Relaxed structures: Pm-3m CsAu(110) on Fm-3m Mg2Sn(110)

4 cells of CsAu(110) on 3 of Mg2Sn(110), with [001] along [1-1-2]; the film is strained by −2.0% and −2.0% in the plane and +1.2% along its normal. The learned potential PET-MAD placed the film on the substrate, for up to three pairs of terminations. DFT then relaxed up to 6 Å on each side of the interface, with the rest of the substrate held and the rest of the film rigid, and the same atoms of each slab alone.

The interface (32 Au, 32 Cs, 60 Mg and 30 Sn atoms), relaxed in r2SCAN+rVV10:
154
Lattice="4.7641 6.7374 0 -9.5282 6.7374 0 0 0 60.48" pbc="T T F"
Sn -2.38 3.37 7.3
Sn -7.144 10.107 7.3
Sn -2.38 10.107 7.3
Mg 0.003 1.825 7.585
Mg -4.761 4.908 7.586
Mg 0.003 4.908 7.586
Mg -4.761 8.563 7.585
Mg 0.003 8.563 7.585
Mg -4.761 11.646 7.586
Sn -0.001 0 9.795
Mg -2.381 1.732 9.768
Mg -2.379 5.004 9.766
Mg 2.385 5.004 9.766
Sn -4.766 6.738 9.795
Sn -0.001 6.738 9.795
Mg -7.146 8.47 9.768
Mg -2.381 8.47 9.768
Mg -2.379 11.741 9.766
Mg 0 1.684 12.191
Sn -2.382 3.369 12.191
Sn 2.382 3.369 12.191
Mg -4.764 5.053 12.191
Mg 0 5.053 12.191
Mg -4.764 8.422 12.191
Mg 0 8.422 12.191
Sn -2.382 10.106 12.191
Mg -4.764 11.79 12.191
Sn 0 0 14.573
Mg -2.382 1.684 14.573
Mg -7.146 5.053 14.573
Mg -2.382 5.053 14.573
Mg 2.382 5.053 14.573
Sn -4.764 6.737 14.573
Sn 0 6.737 14.573
Mg -7.146 8.422 14.573
Mg -2.382 8.422 14.573
Mg 0 1.684 16.956
Sn -2.382 3.369 16.956
Sn 2.382 3.369 16.956
Mg -4.764 5.053 16.956
Mg 0 5.053 16.956
Mg -4.764 8.422 16.956
Mg 0 8.422 16.956
Sn -2.382 10.106 16.956
Mg -4.764 11.79 16.956
Sn 0 0 19.338
Mg -2.382 1.684 19.338
Mg -7.146 5.053 19.338
Mg -2.382 5.053 19.338
Mg 2.382 5.053 19.338
Sn -4.764 6.737 19.338
Sn 0 6.737 19.338
Mg -7.146 8.422 19.338
Mg -2.382 8.422 19.338
Mg 0 1.684 21.72
Sn -2.382 3.369 21.72
Sn 2.382 3.369 21.72
Mg -4.764 5.053 21.72
Mg 0 5.053 21.72
Mg -4.764 8.422 21.72
Mg 0 8.422 21.72
Sn -2.382 10.106 21.72
Mg -4.764 11.79 21.72
Sn 0 0 24.102
Mg -2.382 1.684 24.102
Mg -7.146 5.053 24.102
Mg -2.382 5.053 24.102
Mg 2.382 5.053 24.102
Sn -4.764 6.737 24.102
Sn 0 6.737 24.102
Mg -7.146 8.422 24.102
Mg -2.382 8.422 24.102
Sn -2.373 10.098 26.443
Mg -4.709 11.791 26.447
Mg -0.038 1.679 26.484
Sn -2.387 3.385 26.536
Mg -4.76 5.057 26.509
Mg -0.084 5.104 26.502
Mg -4.74 8.354 26.531
Sn -7.153 10.091 26.532
Mg 0.024 8.4 26.574
Mg 2.349 5.514 28.324
Mg -7.088 8.277 28.818
Mg -2.468 8.482 28.808
Sn 0.001 0.029 28.851
Mg -2.252 5.108 28.94
Mg -2.472 11.764 28.863
Mg -2.333 1.797 29.05
Sn -4.74 6.628 28.971
Sn 0.007 6.901 29.104
Au -3.624 10.122 30.638
Au -2.003 3.518 31.09
Au -5.677 8.364 31.181
Au 1.268 7.957 31.704
Cs 1.821 4.529 31.896
Cs -5.224 4.315 32.057
Cs -2.294 7.232 32.232
Cs 0.175 0.781 32.338
Cs -4.861 9.365 34.843
Cs -2.473 2.631 35.019
Au 1.127 2.779 35.145
Au 3.439 5.916 35.126
Au -1.322 9.433 35.148
Au -3.728 5.947 35.167
Cs -7.255 6.059 35.235
Cs -0.08 6.103 35.17
Cs -0.112 0.985 38.103
Cs -4.876 4.354 38.103
Au -1.303 4.354 38.103
Cs 2.27 4.354 38.103
Au -6.067 7.722 38.103
Cs -2.494 7.722 38.103
Au 1.079 7.722 38.103
Au -3.685 11.091 38.103
Cs -2.494 2.669 41.115
Au 1.079 2.669 41.115
Cs -7.258 6.038 41.115
Au -3.685 6.038 41.115
Cs -0.112 6.038 41.115
Au 3.461 6.038 41.115
Cs -4.876 9.407 41.115
Au -1.303 9.407 41.115
Cs -0.112 0.985 44.126
Cs -4.876 4.354 44.126
Au -1.303 4.354 44.126
Cs 2.27 4.354 44.126
Au -6.067 7.722 44.126
Cs -2.494 7.722 44.126
Au 1.079 7.722 44.126
Au -3.685 11.091 44.126
Cs -2.494 2.669 47.138
Au 1.079 2.669 47.138
Cs -7.258 6.038 47.138
Au -3.685 6.038 47.138
Cs -0.112 6.038 47.138
Au 3.461 6.038 47.138
Cs -4.876 9.407 47.138
Au -1.303 9.407 47.138
Cs -0.113 0.981 50.091
Cs -4.877 4.35 50.091
Cs 2.269 4.35 50.091
Cs -2.495 7.718 50.091
Au -1.298 4.355 50.185
Au -6.062 7.724 50.185
Au 1.084 7.724 50.185
Au -3.68 11.092 50.185
Au 1.073 2.671 52.979
Au -3.691 6.04 52.979
Au 3.455 6.04 52.979
Au -1.309 9.409 52.979
Cs -2.496 2.667 53.199
Cs -7.26 6.035 53.199
Cs -0.114 6.035 53.199
Cs -4.878 9.404 53.199

The strained slab of Pm-3m CsAu(110) alone (32 Au and 32 Cs atoms), relaxed in r2SCAN+rVV10:
64
Lattice="4.7641 6.7374 0 -9.5282 6.7374 0 0 0 34.56" pbc="T T F"
Cs -0.11 1.004 6.701
Cs -4.876 4.371 6.709
Cs 2.272 4.371 6.718
Cs -2.493 7.741 6.706
Au -1.304 4.374 6.912
Au -6.071 7.741 6.91
Au 1.078 7.738 6.909
Au -3.688 11.112 6.912
Au 1.081 2.682 9.714
Au -3.691 6.059 9.718
Au 3.458 6.059 9.719
Au -1.302 9.424 9.714
Cs -2.49 2.691 9.812
Cs -7.259 6.052 9.819
Cs -0.112 6.053 9.812
Cs -4.872 9.427 9.814
Cs -0.115 1.007 12.764
Cs -4.879 4.376 12.764
Au -1.306 4.376 12.764
Cs 2.267 4.376 12.764
Au -6.07 7.745 12.764
Cs -2.497 7.745 12.764
Au 1.076 7.745 12.764
Au -3.688 11.113 12.764
Cs -2.497 2.692 15.775
Au 1.076 2.692 15.775
Cs -7.261 6.06 15.775
Au -3.688 6.06 15.775
Cs -0.115 6.06 15.775
Au 3.458 6.06 15.775
Cs -4.879 9.429 15.775
Au -1.306 9.429 15.775
Cs -0.115 1.007 18.787
Cs -4.879 4.376 18.787
Au -1.306 4.376 18.787
Cs 2.267 4.376 18.787
Au -6.07 7.745 18.787
Cs -2.497 7.745 18.787
Au 1.076 7.745 18.787
Au -3.688 11.113 18.787
Cs -2.497 2.692 21.798
Au 1.076 2.692 21.798
Cs -7.261 6.06 21.798
Au -3.688 6.06 21.798
Cs -0.115 6.06 21.798
Au 3.458 6.06 21.798
Cs -4.879 9.429 21.798
Au -1.306 9.429 21.798
Cs -0.116 1.003 24.751
Cs -4.88 4.372 24.751
Au -1.301 4.377 24.846
Cs 2.266 4.372 24.751
Au -6.065 7.746 24.846
Cs -2.498 7.741 24.751
Au 1.081 7.746 24.846
Au -3.683 11.115 24.846
Au 1.07 2.693 27.639
Au -3.695 6.062 27.639
Au 3.452 6.062 27.639
Au -1.312 9.431 27.639
Cs -2.499 2.689 27.859
Cs -7.263 6.058 27.859
Cs -0.117 6.058 27.859
Cs -4.881 9.427 27.859
